Relaxed point defects in Li2Mg2Si3Te3Se6 (P1)

Each is one defect in a periodic cell, named by the atoms that it adds and removes. Nearby atoms may have rearranged, and its site needn't be the most stable one. Unless it was free, the lattice is the bulk crystal's, which may come from another functional.

Si in place of one Mg atom (Li8Mg7Se24Si13Te12, charge +2), loosely relaxed in r2SCAN:
64
Lattice="-7.0292 0.0025 6.6955 7.0297 0.0047 6.696 3.0647 18.4955 0.0101" pbc="T T T"
Se 1.12 6.369 2.401
Se 0.68 14.44 2.359
Te 4.474 16.529 2.353
Se -2.44 0.185 2.536
Te 0.77 10.207 2.491
Se 1.038 1.896 2.613
Se 4.523 12.36 2.684
Si -1.146 1.938 3.052
Si 5.519 14.298 3.089
Si 2.184 8.188 3.2
Li 1.954 4.179 3.394
Mg -1.238 6.453 3.42
Li 2.081 12.515 3.421
Mg 1.798 16.543 3.4
Te 5.731 2.048 5.645
Se 5.328 18.179 5.636
Te -1.315 2.041 5.657
Se -0.978 10.465 5.702
Te -1.372 14.517 5.653
Se -1.748 18.304 5.675
Te 1.985 8.075 5.795
Te 5.652 14.434 5.802
Se 2.329 4.147 5.917
Se -4.682 4.21 5.918
Se 5.74 5.988 5.928
Se 5.707 10.518 5.921
Se -1.249 5.99 5.955
Se 2.024 16.167 5.958
Se 2.313 12.198 6.08
Si -2.506 4.211 6.407
Si 4.506 4.19 6.39
Si -2.84 16.501 6.44
Si 4.157 16.485 6.517
Mg 1.358 1.898 6.699
Li -2.401 8.257 6.686
Si 1.055 10.249 6.655
Si 7.995 10.445 6.656
Li 0.585 18.159 6.721
Mg -5.679 1.986 6.752
Mg -2.555 12.154 6.825
Si 4.512 12.288 6.801
Li 7.655 18.184 6.755
Li 4.586 8.156 6.889
Te -2.444 4.032 9.009
Te 4.591 4.031 9.001
Se 1.129 6.345 9.113
Se 4.539 12.446 9.136
Se 0.621 14.421 9.136
Te 4.433 16.591 9.079
Se -2.456 0.201 9.204
Te 0.768 10.167 9.169
Se 1.037 1.884 9.265
Se -2.694 8.467 9.278
Se 4.321 8.461 9.439
Si -1.143 1.937 9.728
Si 5.601 14.436 9.768
Si 2.143 8.171 9.949
Li 1.967 4.153 10.09
Mg -1.255 6.481 10.076
Li 1.988 12.469 10.119
Mg 1.735 16.556 10.103
Te 1.718 8.168 12.511
Se 2.026 16.231 12.637
Se 2.041 12.29 12.677

Si in place of one Mg atom (Li8Mg7Se24Si13Te12, charge +1, atomic moments summing to 0.6 μB), relaxed in r2SCAN:
64
Lattice="-7.0292 0.0025 6.6955 7.0297 0.0047 6.696 3.0647 18.4955 0.0101" pbc="T T T"
Se 0.661 14.365 2.337
Te 4.494 16.58 2.29
Se 1.102 6.37 2.418
Se -2.43 0.168 2.491
Te 0.799 10.222 2.537
Se 1.031 1.932 2.585
Se 4.535 12.47 2.701
Si -1.152 1.924 3.026
Si 5.601 14.397 3.073
Si 2.162 8.185 3.25
Mg 1.814 16.487 3.3
Li 1.946 4.193 3.393
Mg -1.251 6.459 3.434
Li 2.117 12.533 3.54
Te -1.335 2.039 5.638
Te 5.708 2.044 5.64
Te -1.357 14.534 5.645
Te 5.879 14.649 5.635
Se -1.692 18.34 5.621
Se 5.298 18.329 5.637
Te 1.931 8.032 5.834
Se -1.079 10.4 5.78
Se 2.103 16.149 5.849
Se -4.708 4.217 5.926
Se 2.319 4.185 5.915
Se 5.733 5.992 5.95
Se -1.279 5.987 5.968
Se 5.705 10.49 6.008
Se 2.278 12.094 6.17
Si -2.531 4.2 6.404
Si 4.495 4.195 6.396
Si -2.792 16.542 6.399
Si 4.248 16.492 6.394
Mg -5.686 1.968 6.722
Mg 1.317 1.961 6.729
Li -2.451 8.254 6.742
Si 0.981 10.214 6.695
Si 7.965 10.429 6.683
Li 0.626 18.096 6.678
Li 7.617 18.16 6.692
Li 4.555 8.194 6.884
Mg -2.578 12.191 6.854
Si 4.501 12.317 6.915
Te -2.454 4.023 9.01
Te 4.576 4.025 9.005
Se 0.675 14.419 8.979
Te 4.46 16.529 8.993
Se 1.123 6.336 9.148
Se -2.433 0.178 9.172
Te 0.723 10.131 9.226
Se 1.031 1.907 9.284
Se -2.709 8.443 9.335
Se 4.539 12.342 9.316
Se 4.3 8.441 9.438
Si -1.153 1.924 9.724
Si 5.577 14.357 9.766
Si 2.13 8.17 9.994
Mg 1.772 16.502 10.034
Li 1.962 4.156 10.104
Mg -1.257 6.472 10.099
Li 1.973 12.478 10.111
Te 1.748 8.149 12.557
Se 2.075 16.256 12.58
Se 2.018 12.267 12.683

Li in place of one Mg atom (Li17Mg15Se48Si24Te24, charge -1), relaxed in r2SCAN:
128
Lattice="-14.0589 -0.0022 -0.0005 -7.0289 0.0061 13.3913 3.0647 18.4955 0.0101" pbc="T T T"
Mg -5.685 1.991 0.038
Li -9.441 8.205 0.029
Li -2.412 8.22 0.041
Li -6.498 18.175 0.014
Li 0.661 18.193 0.027
Li -12.635 2.007 0.07
Mg -9.631 12.173 0.085
Mg -2.6 12.177 0.089
Te -9.477 4.03 2.303
Te -2.432 4.011 2.31
Te -9.569 16.597 2.335
Se -12.949 6.308 2.397
Se -5.921 6.322 2.4
Te -13.303 10.142 2.424
Te -6.267 10.146 2.427
Se -6.397 14.428 2.379
Se 0.639 14.43 2.38
Te -2.554 16.604 2.369
Se -9.435 0.186 2.52
Se -2.408 0.182 2.539
Se -13.018 1.928 2.595
Se -5.993 1.96 2.599
Se -9.755 8.386 2.586
Se -2.717 8.395 2.593
Se -9.57 12.481 2.653
Se -2.546 12.486 2.655
Si -15.154 1.924 3.044
Si -8.175 1.952 3.047
Si -8.518 14.39 3.124
Si -1.476 14.383 3.126
Si -11.917 8.158 3.192
Si -4.878 8.167 3.197
Li -12.107 4.148 3.387
Li -5.044 4.199 3.402
Mg -8.274 6.467 3.398
Mg -1.243 6.463 3.388
Li -12.051 12.469 3.437
Li -5.027 12.476 3.44
Mg -12.243 16.5 3.363
Mg -5.238 16.494 3.376
Te -15.379 2.036 5.667
Te -8.337 2.04 5.665
Te -8.341 14.575 5.722
Te -1.311 14.58 5.72
Se -8.732 18.346 5.706
Se -1.711 18.341 5.695
Te -12.125 8.097 5.761
Te -5.1 8.1 5.764
Se -15.253 10.292 5.762
Se -8.226 10.295 5.764
Se -11.704 4.199 5.919
Se -4.671 4.199 5.92
Se -15.306 5.969 5.933
Se -8.271 5.976 5.944
Se -11.976 16.242 5.927
Se -4.948 16.233 5.932
Se -12.076 12.215 5.992
Se -5.047 12.216 5.992
Si -16.555 4.194 6.418
Si -9.531 4.204 6.409
Si -9.818 16.525 6.465
Si -2.793 16.523 6.477
Si -13.132 10.307 6.551
Si -6.106 10.31 6.554
Mg -12.729 1.989 6.739
Mg -5.683 1.985 6.749
Li -9.444 8.219 6.728
Li -2.414 8.217 6.727
Li -13.452 18.148 6.74
Li -6.416 18.144 6.75
Mg -9.625 12.181 6.785
Mg -2.595 12.18 6.781
Te -16.508 4.04 9.027
Te -9.478 4.031 9.014
Se -12.953 6.331 9.086
Se -5.926 6.331 9.082
Te -13.299 10.153 9.123
Te -6.267 10.155 9.126
Se -13.423 14.441 9.07
Se -6.395 14.448 9.072
Te -9.597 16.603 9.055
Te -2.55 16.607 9.061
Se -16.463 0.19 9.225
Se -9.431 0.187 9.233
Se -13.016 1.966 9.298
Se -5.995 1.979 9.292
Se -16.783 8.399 9.278
Se -9.748 8.402 9.276
Se -16.605 12.492 9.34
Se -9.572 12.491 9.349
Si -15.195 1.949 9.758
Si -8.168 1.949 9.784
Si -15.537 14.386 9.835
Si -8.51 14.392 9.821
Si -11.907 8.173 9.887
Si -4.884 8.171 9.891
Li -12.092 4.21 10.111
Li -5.069 4.216 10.143
Mg -15.292 6.501 10.115
Mg -8.265 6.491 10.103
Li -12.055 12.485 10.134
Li -5.024 12.489 10.137
Mg -12.275 16.5 10.093
Mg -5.229 16.505 10.104
Te -15.369 2.061 12.352
Te -8.232 2.083 12.373
Te -15.366 14.563 12.421
Te -8.353 14.589 12.414
Se -15.821 18.358 12.359
Se -8.718 18.352 12.395
Te -19.164 8.093 12.457
Te -12.116 8.108 12.455
Se -15.255 10.292 12.456
Se -8.228 10.3 12.456
Se -18.722 4.237 12.626
Se -11.696 4.207 12.615
Se -15.257 5.989 12.643
Se -8.289 5.994 12.633
Se -4.947 16.221 12.644
Se -11.981 16.276 12.645
Se -12.079 12.222 12.686
Se -5.054 12.222 12.689
Si -16.583 4.249 13.068
Si -9.512 4.187 13.087
Si -16.833 16.55 13.123
Si -13.136 10.313 13.244
Si -6.105 10.311 13.241
Si -9.818 16.546 13.168
